Relaxed structures from a DFT study of S at the coincidence interface of Ir(111) with Ti(0001)

They can include metastable forms and reference structures, such as a clean host or a free molecule. Learned potentials proposed many of the starting structures, and made any amorphous part.

A periodic cell (Ir95STi52), relaxed in r2SCAN with the first 29 atoms held:
148
Lattice="10.8748 0 0 -5.4374 9.4178 0 -5.4374 3.1393 22.3239" pbc="T T T"
Ti -0.002 6.284 19.04
Ti -1.006 3.312 19.089
Ti 2.098 4.224 19.104
Ti -5.723 4.814 19.077
Ti -2.835 5.494 19.104
Ti 3.073 6.9 19.089
Ti -4.778 7.693 19.085
Ti -2.073 8.639 19.089
Ti 0.731 9.132 19.104
Ti -7.268 9.715 19.085
Ti -4.272 10.86 19.085
Ti -1.306 11.481 19.077
Ti -9.289 11.973 19.077
Ir 2.733 3.051 21.202
Ir 5.435 3.144 21.175
Ir -2.685 3.217 21.197
Ir 0.084 3.154 21.236
Ir -4.169 5.532 21.202
Ir -1.327 5.504 21.198
Ir 1.336 5.526 21.198
Ir 3.996 5.493 21.197
Ir -2.755 7.774 21.236
Ir -0.015 7.821 21.198
Ir 2.666 7.923 21.236
Ir -1.316 10.141 21.197
Ir 1.43 10.268 21.202
Ir -5.53 7.881 21.323
Ir -4.059 10.115 21.323
Ir -6.73 10.272 21.323
Ir -0.012 1.576 1.174
Ir 2.707 1.591 1.171
Ir 5.465 1.584 1.169
Ir 8.166 1.567 1.173
Ir -1.396 3.932 1.199
Ir 1.324 3.926 1.195
Ir 4.072 3.922 1.172
Ir 6.792 3.958 1.171
Ir -2.705 6.336 1.197
Ir 0.005 6.293 1.231
Ir 2.754 6.264 1.2
Ir 5.458 6.307 1.173
Ir 1.4 8.621 1.198
Ir 4.103 8.637 1.174
Ir -4.07 8.67 1.177
Ir -1.339 8.687 1.199
Ir 1.371 0.811 3.381
Ir 4.093 0.823 3.391
Ir 6.809 0.803 3.396
Ir 9.522 0.805 3.391
Ir -0.006 3.155 3.394
Ir 2.728 3.162 3.392
Ir 5.448 3.16 3.399
Ir 8.151 3.154 3.397
Ir -1.359 5.516 3.405
Ir 1.375 5.508 3.402
Ir 4.1 5.503 3.398
Ir 6.81 5.516 3.401
Ir -2.704 7.891 3.391
Ir 0.018 7.877 3.402
Ir 2.743 7.86 3.396
Ir 5.454 7.868 3.401
Ir -1.341 2.393 5.616
Ir 1.373 2.372 5.604
Ir 4.093 2.372 5.616
Ir 6.815 2.387 5.614
Ir 0.006 4.734 5.593
Ir 2.729 4.715 5.609
Ir 5.445 4.731 5.62
Ir -2.716 4.751 5.618
Ir -4.064 7.099 5.608
Ir -1.353 7.1 5.599
Ir 1.383 7.092 5.6
Ir 4.102 7.09 5.594
Ir -2.701 9.446 5.603
Ir -5.41 9.453 5.594
Ir 0.033 9.451 5.611
Ir 2.753 9.454 5.603
Ir 0.002 1.597 7.824
Ir 2.755 1.597 7.827
Ir 5.476 1.611 7.83
Ir 8.181 1.625 7.831
Ir 1.392 3.926 7.83
Ir 4.105 3.939 7.845
Ir -1.394 3.966 7.802
Ir 6.807 3.962 7.844
Ir -2.724 6.338 7.824
Ir 2.79 6.304 7.787
Ir 5.455 6.293 7.835
Ir 0.029 6.354 7.789
Ir -4.038 8.683 7.837
Ir -1.299 8.681 7.812
Ir 1.442 8.68 7.813
Ir 4.13 8.656 7.815
S 0.816 5.219 9.612
Ir 2.819 7.843 10.03
Ir 0.153 7.934 10.05
Ir 4.03 5.465 10.096
Ir -4.104 5.58 10.141
Ir -5.4 7.896 10.124
Ir -2.672 7.966 10.095
Ir -6.746 10.212 10.117
Ir -4.099 10.236 10.139
Ir -1.278 10.206 10.134
Ir 1.468 10.257 10.127
Ir 2.709 3.08 10.191
Ir -0.067 3.169 10.204
Ir 5.442 3.168 10.157
Ir -2.731 3.258 10.15
Ir -1.373 5.678 10.179
Ti 1.714 5.82 11.621
Ti -2.207 1.947 12.224
Ti 4.605 6.543 12.229
Ti -3.419 7.023 12.239
Ti 2.193 8.674 12.213
Ti 0.23 10.846 12.25
Ti 0.925 2.776 12.342
Ti 3.819 3.715 12.277
Ti -4.198 4.194 12.271
Ti -1.341 4.696 12.344
Ti -0.694 7.88 12.261
Ti -5.481 9.347 12.284
Ti -2.617 10.126 12.255
Ti 0.025 6.178 14.42
Ti 2.822 6.894 14.399
Ti -3.81 2.569 14.491
Ti 2.03 4.149 14.458
Ti 5.04 4.807 14.543
Ti -2.943 5.52 14.534
Ti -2.196 8.411 14.545
Ti 0.722 9.159 14.523
Ti -7.18 9.74 14.523
Ti -1.368 11.346 14.514
Ti -0.916 3.199 14.581
Ti -5.043 7.686 14.557
Ti -4.252 10.543 14.595
Ti 1.659 5.808 16.734
Ti 0.85 2.959 16.794
Ti 3.714 3.652 16.83
Ti -4.145 4.29 16.833
Ti -1.238 5.032 16.771
Ti -6.302 6.548 16.805
Ti -3.345 7.183 16.811
Ti -0.494 7.896 16.757
Ti 2.43 8.609 16.78
Ti -2.561 10.122 16.835
Ti 0.34 10.836 16.829
Ti -7.571 11.483 16.827
Ti -5.472 9.407 16.875

A periodic cell (Ir96STi52), relaxed in r2SCAN with the first 29 atoms held:
149
Lattice="10.8748 0 0 -5.4374 9.4178 0 -5.4374 3.1393 22.3239" pbc="T T T"
Ti -0.002 6.284 19.04
Ti -1.006 3.312 19.089
Ti 2.098 4.224 19.104
Ti -5.723 4.814 19.077
Ti -2.835 5.494 19.104
Ti 3.073 6.9 19.089
Ti -4.778 7.693 19.085
Ti -2.073 8.639 19.089
Ti 0.731 9.132 19.104
Ti -7.268 9.715 19.085
Ti -4.272 10.86 19.085
Ti -1.306 11.481 19.077
Ti -9.289 11.973 19.077
Ir 2.733 3.051 21.202
Ir 5.435 3.144 21.175
Ir -2.685 3.217 21.197
Ir 0.084 3.154 21.236
Ir -4.169 5.532 21.202
Ir -1.327 5.504 21.198
Ir 1.336 5.526 21.198
Ir 3.996 5.493 21.197
Ir -2.755 7.774 21.236
Ir -0.015 7.821 21.198
Ir 2.666 7.923 21.236
Ir -1.316 10.141 21.197
Ir 1.43 10.268 21.202
Ir -5.53 7.881 21.323
Ir -4.059 10.115 21.323
Ir -6.73 10.272 21.323
Ir -0.012 1.568 1.162
Ir 2.707 1.585 1.163
Ir 5.465 1.577 1.164
Ir 8.165 1.559 1.165
Ir -1.397 3.923 1.189
Ir 1.324 3.919 1.188
Ir 4.073 3.914 1.164
Ir 6.791 3.95 1.162
Ir -2.705 6.33 1.186
Ir 0.005 6.288 1.223
Ir 2.756 6.257 1.187
Ir 5.46 6.3 1.159
Ir 1.4 8.614 1.189
Ir 4.103 8.633 1.162
Ir -4.07 8.663 1.158
Ir -1.34 8.683 1.189
Ir 1.37 0.8 3.371
Ir 4.093 0.81 3.383
Ir 6.81 0.792 3.387
Ir 9.524 0.787 3.377
Ir -0.007 3.141 3.378
Ir 2.728 3.149 3.381
Ir 5.45 3.15 3.386
Ir 8.151 3.143 3.382
Ir -1.359 5.507 3.388
Ir 1.376 5.497 3.385
Ir 4.105 5.497 3.377
Ir 6.809 5.509 3.382
Ir 2.749 7.847 3.38
Ir -2.704 7.879 3.378
Ir 0.019 7.867 3.391
Ir 5.461 7.859 3.366
Ir 1.376 2.348 5.576
Ir -1.347 2.369 5.584
Ir 4.097 2.356 5.601
Ir 6.814 2.372 5.603
Ir -2.723 4.733 5.584
Ir 0.007 4.717 5.57
Ir 2.74 4.704 5.58
Ir 5.446 4.719 5.6
Ir -4.07 7.082 5.59
Ir -1.348 7.088 5.577
Ir 1.395 7.082 5.572
Ir 4.105 7.075 5.586
Ir -5.416 9.43 5.582
Ir -2.697 9.429 5.593
Ir 0.034 9.438 5.597
Ir 2.751 9.436 5.59
Ir 1.37 3.896 7.741
Ir 0.033 6.306 7.718
Ir 0 1.584 7.8
Ir 2.755 1.567 7.819
Ir 5.472 1.587 7.822
Ir 8.178 1.598 7.811
Ir 4.097 3.913 7.807
Ir 6.798 3.945 7.819
Ir -1.382 3.964 7.758
Ir -2.72 6.319 7.788
Ir 2.749 6.262 7.758
Ir 5.453 6.274 7.823
Ir 4.121 8.638 7.814
Ir -4.048 8.655 7.807
Ir -1.299 8.656 7.793
Ir 1.427 8.662 7.793
Ir 1.351 5.467 9.871
Ir -1.318 5.613 9.945
Ir -0.037 3.195 9.972
Ir 0.137 7.833 10.014
Ir 2.81 7.816 10.046
Ir 2.679 3.096 10.102
Ir 5.443 3.142 10.136
Ir -2.73 3.231 10.091
Ir 4.037 5.449 10.11
Ir -5.387 7.886 10.111
Ir -2.666 7.929 10.087
Ir -4.08 10.206 10.09
Ir -1.256 10.173 10.13
Ir 1.459 10.241 10.112
Ir -4.073 5.569 10.153
Ir -6.733 10.216 10.156
Ti 0.794 2.657 12.129
Ti -1.56 4.733 12.081
Ti 1.889 6.074 12.067
Ti -2.228 1.991 12.223
Ti 3.786 3.662 12.206
Ti 4.708 6.531 12.231
Ti -0.705 8.066 12.21
Ti 2.306 8.805 12.209
Ti -2.648 10.159 12.226
Ti -4.301 4.207 12.262
Ti -3.404 7.101 12.261
Ti -5.513 9.305 12.3
Ti 0.233 10.858 12.255
S 0.44 4.681 13.264
Ti -3.809 2.588 14.505
Ti 4.964 4.81 14.516
Ti -3.009 5.507 14.518
Ti 2.973 7.043 14.499
Ti -2.175 8.513 14.538
Ti 0.764 9.14 14.496
Ti -1.315 11.355 14.509
Ti -0.947 3.274 14.588
Ti -5.021 7.696 14.573
Ti -7.169 9.847 14.559
Ti -4.264 10.596 14.558
Ti 2.149 4.033 14.668
Ti -0.159 6.402 14.656
Ti 0.795 2.931 16.822
Ti -4.163 4.322 16.837
Ti -1.299 5.01 16.791
Ti 1.705 5.851 16.778
Ti -6.271 6.529 16.825
Ti -3.286 7.197 16.798
Ti -0.508 8.054 16.822
Ti 2.407 8.641 16.797
Ti -2.598 10.186 16.832
Ti 0.357 10.832 16.838
Ti -7.572 11.507 16.849
Ti 3.799 3.642 16.869
Ti -5.464 9.405 16.872

A periodic cell (Ir95STi52), relaxed in r2SCAN with the first 29 atoms held:
148
Lattice="10.8748 0 0 -5.4374 9.4178 0 -5.4374 3.1393 22.3239" pbc="T T T"
Ti -0.002 6.284 19.04
Ti -1.006 3.312 19.089
Ti 2.098 4.224 19.104
Ti -5.723 4.814 19.077
Ti -2.835 5.494 19.104
Ti 3.073 6.9 19.089
Ti -4.778 7.693 19.085
Ti -2.073 8.639 19.089
Ti 0.731 9.132 19.104
Ti -7.268 9.715 19.085
Ti -4.272 10.86 19.085
Ti -1.306 11.481 19.077
Ti -9.289 11.973 19.077
Ir 2.733 3.051 21.202
Ir 5.435 3.144 21.175
Ir -2.685 3.217 21.197
Ir 0.084 3.154 21.236
Ir -4.169 5.532 21.202
Ir -1.327 5.504 21.198
Ir 1.336 5.526 21.198
Ir 3.996 5.493 21.197
Ir -2.755 7.774 21.236
Ir -0.015 7.821 21.198
Ir 2.666 7.923 21.236
Ir -1.316 10.141 21.197
Ir 1.43 10.268 21.202
Ir -5.53 7.881 21.323
Ir -4.059 10.115 21.323
Ir -6.73 10.272 21.323
Ir -0.03 1.563 1.17
Ir 2.69 1.578 1.171
Ir 5.448 1.572 1.17
Ir 8.149 1.555 1.169
Ir -1.413 3.917 1.196
Ir 1.308 3.912 1.194
Ir 4.056 3.909 1.169
Ir 6.777 3.946 1.17
Ir 2.736 6.249 1.197
Ir -2.721 6.323 1.196
Ir -0.009 6.281 1.23
Ir 5.441 6.292 1.171
Ir 1.381 8.608 1.193
Ir 4.085 8.625 1.17
Ir -4.089 8.656 1.169
Ir -1.358 8.676 1.194
Ir 1.34 0.792 3.381
Ir 4.064 0.803 3.394
Ir 6.781 0.782 3.391
Ir 9.493 0.776 3.38
Ir -0.03 3.129 3.389
Ir 2.7 3.141 3.393
Ir 5.419 3.14 3.394
Ir 8.121 3.131 3.396
Ir -1.382 5.499 3.403
Ir 1.35 5.488 3.4
Ir 4.075 5.486 3.395
Ir 6.782 5.498 3.391
Ir 2.719 7.838 3.394
Ir 5.428 7.849 3.385
Ir -2.732 7.869 3.386
Ir -0.008 7.858 3.398
Ir 1.335 2.338 5.6
Ir 4.06 2.344 5.619
Ir -1.381 2.356 5.588
Ir 6.782 2.36 5.615
Ir -2.752 4.716 5.599
Ir -0.024 4.692 5.585
Ir 2.697 4.687 5.608
Ir 5.41 4.706 5.611
Ir -4.109 7.072 5.6
Ir -1.381 7.063 5.586
Ir 1.346 7.062 5.6
Ir 4.056 7.059 5.606
Ir -5.459 9.417 5.599
Ir -2.735 9.418 5.601
Ir -0.007 9.429 5.605
Ir 2.707 9.424 5.608
Ir -0.049 1.575 7.815
Ir 2.713 1.558 7.838
Ir 5.416 1.576 7.844
Ir 8.126 1.58 7.823
Ir -1.418 3.943 7.804
Ir 1.325 3.878 7.796
Ir 4.055 3.891 7.84
Ir 6.76 3.935 7.815
Ir 2.686 6.236 7.801
Ir -2.772 6.308 7.787
Ir -0.027 6.262 7.764
Ir 5.397 6.269 7.822
Ir -1.35 8.635 7.771
Ir 1.357 8.642 7.812
Ir 4.058 8.611 7.829
Ir -4.087 8.661 7.825
Ir 1.268 5.405 10.017
Ir -1.418 5.572 9.986
Ir 0.032 7.736 9.97
Ir -2.734 7.931 10.042
Ir -0.102 3.12 10.083
Ir 2.68 3.069 10.099
Ir -2.757 3.24 10.147
Ir 5.438 3.226 10.139
Ir 3.965 5.445 10.118
Ir -4.135 5.585 10.132
Ir 2.736 7.786 10.095
Ir -5.461 7.901 10.122
Ir -6.814 10.175 10.142
Ir -4.167 10.211 10.079
Ir 1.429 10.296 10.094
S -0.691 9.706 10.802
Ti -2.542 10.237 12.035
Ti -1.995 2.113 12.241
Ti 1.052 2.982 12.222
Ti 3.913 3.724 12.21
Ti -1.071 4.867 12.241
Ti 1.872 6.004 12.237
Ti 4.73 6.569 12.216
Ti -3.347 7.117 12.245
Ti -4.052 4.275 12.28
Ti 2.492 8.822 12.255
Ti -5.369 9.419 12.303
Ti -0.571 7.898 12.407
Ti 0.488 10.971 12.426
Ti -0.782 3.315 14.538
Ti 2.165 4.176 14.49
Ti 5.12 4.846 14.493
Ti -2.787 5.606 14.496
Ti 0.084 6.198 14.515
Ti 3.031 7.035 14.527
Ti -2.162 8.569 14.513
Ti -4.127 10.672 14.517
Ti -1.312 11.366 14.489
Ti -3.642 2.684 14.57
Ti -4.959 7.707 14.562
Ti 0.892 9.132 14.558
Ti -7.092 9.885 14.552
Ti 0.88 2.98 16.792
Ti 3.787 3.675 16.828
Ti -4.107 4.361 16.835
Ti -1.22 5.022 16.788
Ti 1.72 5.841 16.784
Ti -6.229 6.549 16.829
Ti -3.262 7.21 16.805
Ti -0.464 7.959 16.758
Ti 2.479 8.665 16.812
Ti -2.535 10.169 16.82
Ti 0.378 10.857 16.818
Ti -7.489 11.536 16.845
Ti -5.414 9.436 16.857

A periodic cell (Ir95STi52), relaxed in r2SCAN with the first 29 atoms held:
148
Lattice="10.8748 0 0 -5.4374 9.4178 0 -5.4374 3.1393 22.3239" pbc="T T T"
Ti -0.002 6.284 19.04
Ti -1.006 3.312 19.089
Ti 2.098 4.224 19.104
Ti -5.723 4.814 19.077
Ti -2.835 5.494 19.104
Ti 3.073 6.9 19.089
Ti -4.778 7.693 19.085
Ti -2.073 8.639 19.089
Ti 0.731 9.132 19.104
Ti -7.268 9.715 19.085
Ti -4.272 10.86 19.085
Ti -1.306 11.481 19.077
Ti -9.289 11.973 19.077
Ir 2.733 3.051 21.202
Ir 5.435 3.144 21.175
Ir -2.685 3.217 21.197
Ir 0.084 3.154 21.236
Ir -4.169 5.532 21.202
Ir -1.327 5.504 21.198
Ir 1.336 5.526 21.198
Ir 3.996 5.493 21.197
Ir -2.755 7.774 21.236
Ir -0.015 7.821 21.198
Ir 2.666 7.923 21.236
Ir -1.316 10.141 21.197
Ir 1.43 10.268 21.202
Ir -5.53 7.881 21.323
Ir -4.059 10.115 21.323
Ir -6.73 10.272 21.323
Ir -0.012 1.566 1.17
Ir 2.705 1.582 1.169
Ir 5.463 1.576 1.169
Ir 8.165 1.558 1.17
Ir -1.398 3.922 1.192
Ir 1.323 3.917 1.192
Ir 4.069 3.913 1.169
Ir 6.791 3.951 1.167
Ir -2.707 6.327 1.195
Ir 0.005 6.286 1.229
Ir 2.752 6.255 1.195
Ir 5.457 6.299 1.172
Ir 1.398 8.613 1.195
Ir 4.101 8.63 1.172
Ir -4.072 8.66 1.173
Ir -1.341 8.678 1.199
Ir 1.367 0.799 3.383
Ir 4.092 0.807 3.389
Ir 6.809 0.789 3.395
Ir 9.52 0.785 3.389
Ir -0.008 3.139 3.385
Ir 2.725 3.148 3.395
Ir 5.447 3.148 3.391
Ir 8.151 3.142 3.383
Ir -1.357 5.498 3.399
Ir 1.371 5.493 3.396
Ir 4.098 5.493 3.389
Ir 6.805 5.504 3.397
Ir 2.744 7.844 3.393
Ir -2.705 7.878 3.399
Ir 0.017 7.862 3.399
Ir 5.455 7.857 3.387
Ir 1.371 2.349 5.6
Ir -1.347 2.368 5.599
Ir 4.093 2.362 5.607
Ir 6.813 2.371 5.604
Ir -2.721 4.729 5.601
Ir 0.005 4.711 5.594
Ir 2.726 4.698 5.607
Ir 5.442 4.722 5.606
Ir -4.072 7.082 5.604
Ir -1.346 7.073 5.595
Ir 1.383 7.067 5.598
Ir 4.091 7.068 5.605
Ir -5.422 9.428 5.605
Ir -2.701 9.423 5.604
Ir 0.03 9.431 5.605
Ir 2.747 9.429 5.606
Ir -0.002 1.599 7.827
Ir 2.753 1.578 7.79
Ir 5.464 1.595 7.808
Ir 8.168 1.598 7.816
Ir 1.363 3.883 7.814
Ir 4.09 3.917 7.834
Ir 6.793 3.94 7.817
Ir -1.38 3.965 7.796
Ir 2.73 6.231 7.813
Ir -2.726 6.315 7.809
Ir 0.024 6.28 7.77
Ir 5.449 6.277 7.819
Ir -1.294 8.634 7.795
Ir 1.423 8.65 7.801
Ir 4.106 8.627 7.83
Ir -4.049 8.664 7.833
Ir 1.345 5.409 9.97
Ir -1.345 5.597 10.017
Ir 0.151 7.794 10.043
Ir -1.217 10.113 10.012
Ir -0.129 3.164 10.077
Ir 5.465 3.155 10.117
Ir -2.746 3.253 10.149
Ir 4.056 5.494 10.077
Ir -4.11 5.563 10.124
Ir 2.798 7.791 10.086
Ir -5.395 7.896 10.134
Ir -2.671 7.932 10.133
Ir -6.754 10.188 10.122
Ir -4.109 10.249 10.069
Ir 1.462 10.225 10.12
S 2.919 2.267 10.931
Ti -2.133 2.045 12.227
Ti 0.947 2.925 12.232
Ti 3.795 3.97 12.175
Ti 1.703 6.046 12.219
Ti -3.443 7.019 12.241
Ti 2.288 8.828 12.224
Ti 0.207 10.898 12.201
Ti -4.193 4.209 12.267
Ti -1.22 4.812 12.262
Ti 4.619 6.67 12.259
Ti -0.709 7.876 12.25
Ti -5.449 9.431 12.288
Ti -2.609 9.973 12.491
Ti 4.118 2.072 14.522
Ti -3.798 2.559 14.49
Ti -0.885 3.3 14.536
Ti 2.03 4.162 14.48
Ti 5.029 4.897 14.512
Ti -2.931 5.503 14.507
Ti -0.02 6.262 14.484
Ti 2.911 7.019 14.528
Ti 0.668 9.166 14.467
Ti -4.982 7.793 14.556
Ti -2.147 8.356 14.615
Ti -7.154 9.825 14.555
Ti -4.324 10.662 14.593
Ti 0.833 3 16.8
Ti 3.729 3.701 16.822
Ti -4.156 4.305 16.827
Ti -1.255 5.046 16.779
Ti 1.676 5.828 16.784
Ti -6.253 6.578 16.826
Ti -3.33 7.174 16.814
Ti -0.459 7.955 16.798
Ti 2.397 8.68 16.78
Ti -2.579 10.179 16.807
Ti 0.345 10.836 16.822
Ti -7.534 11.543 16.825
Ti -5.463 9.419 16.883

A periodic cell (Ir95STi52), relaxed in r2SCAN with the first 29 atoms held:
148
Lattice="10.8748 0 0 -5.4374 9.4178 0 -5.4374 3.1393 22.3239" pbc="T T T"
Ti -0.002 6.284 19.04
Ti -1.006 3.312 19.089
Ti 2.098 4.224 19.104
Ti -5.723 4.814 19.077
Ti -2.835 5.494 19.104
Ti 3.073 6.9 19.089
Ti -4.778 7.693 19.085
Ti -2.073 8.639 19.089
Ti 0.731 9.132 19.104
Ti -7.268 9.715 19.085
Ti -4.272 10.86 19.085
Ti -1.306 11.481 19.077
Ti -9.289 11.973 19.077
Ir 2.733 3.051 21.202
Ir 5.435 3.144 21.175
Ir -2.685 3.217 21.197
Ir 0.084 3.154 21.236
Ir -4.169 5.532 21.202
Ir -1.327 5.504 21.198
Ir 1.336 5.526 21.198
Ir 3.996 5.493 21.197
Ir -2.755 7.774 21.236
Ir -0.015 7.821 21.198
Ir 2.666 7.923 21.236
Ir -1.316 10.141 21.197
Ir 1.43 10.268 21.202
Ir -5.53 7.881 21.323
Ir -4.059 10.115 21.323
Ir -6.73 10.272 21.323
Ir 8.152 1.547 1.171
Ir -0.026 1.553 1.168
Ir 2.693 1.57 1.172
Ir 5.449 1.565 1.17
Ir -1.408 3.909 1.194
Ir 1.31 3.903 1.194
Ir 4.059 3.898 1.169
Ir 6.776 3.936 1.169
Ir 2.738 6.24 1.196
Ir -2.719 6.316 1.195
Ir -0.008 6.273 1.228
Ir 5.442 6.285 1.171
Ir -4.087 8.648 1.17
Ir 1.382 8.6 1.196
Ir 4.087 8.617 1.169
Ir -1.355 8.669 1.198
Ir 1.341 0.779 3.383
Ir 4.063 0.786 3.394
Ir 6.79 0.768 3.401
Ir 9.498 0.766 3.379
Ir -0.031 3.119 3.392
Ir 2.698 3.127 3.393
Ir 5.422 3.131 3.393
Ir 8.13 3.12 3.391
Ir -1.381 5.481 3.401
Ir 1.348 5.471 3.402
Ir 4.075 5.473 3.39
Ir 6.785 5.484 3.39
Ir -0.006 7.841 3.399
Ir 2.72 7.823 3.389
Ir 5.431 7.833 3.387
Ir -2.73 7.852 3.388
Ir -1.378 2.335 5.609
Ir 1.34 2.317 5.609
Ir 4.064 2.328 5.603
Ir 6.781 2.348 5.608
Ir -2.751 4.701 5.607
Ir -0.024 4.68 5.6
Ir 2.697 4.669 5.607
Ir 5.41 4.688 5.607
Ir -4.11 7.048 5.604
Ir 1.349 7.041 5.595
Ir 4.058 7.042 5.604
Ir -1.379 7.051 5.597
Ir -5.453 9.395 5.594
Ir -2.731 9.4 5.598
Ir -0.003 9.412 5.595
Ir 2.708 9.411 5.597
Ir -0.028 1.528 7.825
Ir 2.704 1.53 7.846
Ir 5.433 1.562 7.818
Ir 8.13 1.566 7.84
Ir -1.414 3.922 7.807
Ir 1.33 3.853 7.814
Ir 4.058 3.878 7.821
Ir 6.75 3.923 7.821
Ir -0.02 6.243 7.77
Ir 2.699 6.213 7.8
Ir -2.787 6.292 7.804
Ir 5.386 6.257 7.841
Ir -4.086 8.611 7.821
Ir -1.328 8.63 7.775
Ir 1.381 8.614 7.793
Ir 4.061 8.597 7.783
Ir 1.257 5.385 10.036
Ir -1.421 5.533 9.987
Ir 0.075 7.786 10.002
Ir -2.607 7.871 10.033
Ir -0.12 3.1 10.095
Ir 5.414 3.137 10.145
Ir -2.783 3.237 10.144
Ir 3.943 5.363 10.082
Ir -4.161 5.599 10.116
Ir 2.715 7.736 10.062
Ir -4.106 10.093 10.131
Ir -1.296 10.148 10.105
Ir -6.874 10.202 10.097
Ir 1.394 10.161 10.105
Ir 2.654 3.013 10.159
S -5.614 8.435 10.726
Ti 4.757 6.599 12.067
Ti 1.057 3.067 12.233
Ti -4.102 4.278 12.244
Ti 1.894 6.06 12.232
Ti -3.263 7.076 12.202
Ti 2.523 8.88 12.239
Ti -2.562 10.264 12.231
Ti 0.356 10.934 12.232
Ti -2.033 2.172 12.261
Ti 3.885 3.758 12.27
Ti -1.062 4.925 12.255
Ti -0.589 8.093 12.257
Ti -5.376 9.683 12.626
Ti -3.74 2.684 14.514
Ti -0.769 3.319 14.53
Ti 2.111 4.24 14.506
Ti 5.102 4.955 14.471
Ti -2.813 5.577 14.492
Ti 0.062 6.335 14.468
Ti 3.095 7.102 14.493
Ti -2.145 8.558 14.522
Ti 0.854 9.179 14.496
Ti -1.215 11.396 14.498
Ti -4.919 7.696 14.555
Ti -7.197 9.949 14.636
Ti -4.048 10.833 14.637
Ti 0.863 3.029 16.832
Ti 3.783 3.692 16.815
Ti -4.129 4.361 16.826
Ti -1.201 5.058 16.77
Ti 1.722 5.883 16.775
Ti -6.237 6.581 16.82
Ti -3.266 7.221 16.798
Ti -0.456 7.991 16.767
Ti 2.436 8.672 16.82
Ti -5.407 9.437 16.826
Ti -2.502 10.181 16.845
Ti 0.412 10.859 16.829
Ti -7.511 11.605 16.846

A periodic cell (Ir95STi52), relaxed in r2SCAN with the first 29 atoms held:
148
Lattice="10.8748 0 0 -5.4374 9.4178 0 -5.4374 3.1393 22.3239" pbc="T T T"
Ti -0.002 6.284 19.04
Ti -1.006 3.312 19.089
Ti 2.098 4.224 19.104
Ti -5.723 4.814 19.077
Ti -2.835 5.494 19.104
Ti 3.073 6.9 19.089
Ti -4.778 7.693 19.085
Ti -2.073 8.639 19.089
Ti 0.731 9.132 19.104
Ti -7.268 9.715 19.085
Ti -4.272 10.86 19.085
Ti -1.306 11.481 19.077
Ti -9.289 11.973 19.077
Ir 2.733 3.051 21.202
Ir 5.435 3.144 21.175
Ir -2.685 3.217 21.197
Ir 0.084 3.154 21.236
Ir -4.169 5.532 21.202
Ir -1.327 5.504 21.198
Ir 1.336 5.526 21.198
Ir 3.996 5.493 21.197
Ir -2.755 7.774 21.236
Ir -0.015 7.821 21.198
Ir 2.666 7.923 21.236
Ir -1.316 10.141 21.197
Ir 1.43 10.268 21.202
Ir -5.53 7.881 21.323
Ir -4.059 10.115 21.323
Ir -6.73 10.272 21.323
Ir -0.025 1.58 1.171
Ir 2.694 1.596 1.169
Ir 5.453 1.587 1.168
Ir 8.154 1.572 1.172
Ir -1.407 3.938 1.196
Ir 1.311 3.931 1.193
Ir 4.061 3.925 1.17
Ir 6.78 3.962 1.17
Ir -2.717 6.342 1.195
Ir -0.007 6.297 1.231
Ir 2.741 6.267 1.196
Ir 5.446 6.311 1.171
Ir 1.387 8.624 1.195
Ir 4.09 8.644 1.173
Ir -4.084 8.673 1.17
Ir -1.353 8.691 1.196
Ir 1.348 0.821 3.386
Ir 4.072 0.827 3.387
Ir 6.793 0.811 3.389
Ir 9.505 0.808 3.39
Ir -0.027 3.158 3.391
Ir 2.709 3.166 3.391
Ir 5.43 3.168 3.396
Ir 8.135 3.163 3.393
Ir -1.382 5.524 3.404
Ir 1.356 5.511 3.4
Ir 4.081 5.514 3.387
Ir 6.788 5.527 3.394
Ir -2.726 7.898 3.391
Ir -0.001 7.889 3.401
Ir 2.728 7.867 3.39
Ir 5.439 7.879 3.39
Ir -1.368 2.395 5.612
Ir 1.346 2.381 5.607
Ir 4.071 2.382 5.61
Ir 6.795 2.403 5.605
Ir -0.021 4.748 5.589
Ir 2.699 4.729 5.594
Ir 5.415 4.742 5.611
Ir -2.738 4.763 5.603
Ir -4.099 7.11 5.608
Ir -1.376 7.116 5.592
Ir 1.357 7.097 5.593
Ir 4.068 7.092 5.598
Ir -5.444 9.454 5.609
Ir -2.727 9.459 5.608
Ir 0.008 9.454 5.602
Ir 2.726 9.459 5.603
Ir -0.032 1.616 7.834
Ir 2.728 1.634 7.837
Ir 5.449 1.62 7.774
Ir 8.136 1.633 7.828
Ir 1.319 3.949 7.789
Ir 4.066 3.943 7.819
Ir -1.404 3.995 7.808
Ir 6.767 3.98 7.812
Ir -2.755 6.347 7.799
Ir -0.029 6.335 7.77
Ir 2.699 6.272 7.787
Ir 5.411 6.289 7.833
Ir -4.075 8.691 7.835
Ir -1.338 8.709 7.813
Ir 1.397 8.681 7.799
Ir 4.08 8.65 7.827
Ir 1.267 5.505 9.982
Ir -1.406 5.655 10.043
Ir 0.061 7.898 9.988
Ir 2.554 3.163 10.08
Ir -2.775 3.318 10.089
Ir 4.025 5.447 10.068
Ir -4.102 5.682 10.104
Ir 2.771 7.767 10.085
Ir -5.444 7.922 10.123
Ir -2.665 8.03 10.12
Ir -6.756 10.208 10.091
Ir -1.29 10.307 10.129
Ir -0.129 3.183 10.158
Ir 1.474 10.149 10.16
Ir -4.111 10.255 10.152
S 5.775 2.647 10.695
Ti 3.913 3.547 12.107
Ti -2.111 2.002 12.182
Ti -4.073 4.243 12.238
Ti 1.936 5.804 12.237
Ti 4.761 6.484 12.194
Ti -3.324 7.047 12.248
Ti 1.013 2.831 12.292
Ti -1.138 4.762 12.252
Ti -0.586 7.747 12.265
Ti 2.404 8.704 12.261
Ti -5.454 9.364 12.292
Ti -2.58 10.039 12.258
Ti 0.313 10.615 12.54
Ti -3.693 2.595 14.529
Ti -0.839 3.219 14.529
Ti 2.174 4.065 14.486
Ti 5.062 4.75 14.451
Ti -2.859 5.499 14.5
Ti 0.047 6.13 14.473
Ti 3.048 6.964 14.524
Ti -4.955 7.667 14.546
Ti -2.057 8.434 14.535
Ti -7.158 9.816 14.537
Ti 0.855 8.93 14.581
Ti -4.208 10.532 14.571
Ti -1.369 11.35 14.555
Ti 0.872 2.945 16.789
Ti 3.775 3.664 16.83
Ti -4.14 4.303 16.823
Ti -1.225 4.987 16.78
Ti 1.699 5.805 16.765
Ti -6.214 6.499 16.823
Ti -3.277 7.186 16.801
Ti -0.464 7.892 16.793
Ti 2.478 8.621 16.82
Ti -2.559 10.116 16.841
Ti 0.376 10.798 16.801
Ti -7.505 11.508 16.835
Ti -5.454 9.387 16.865
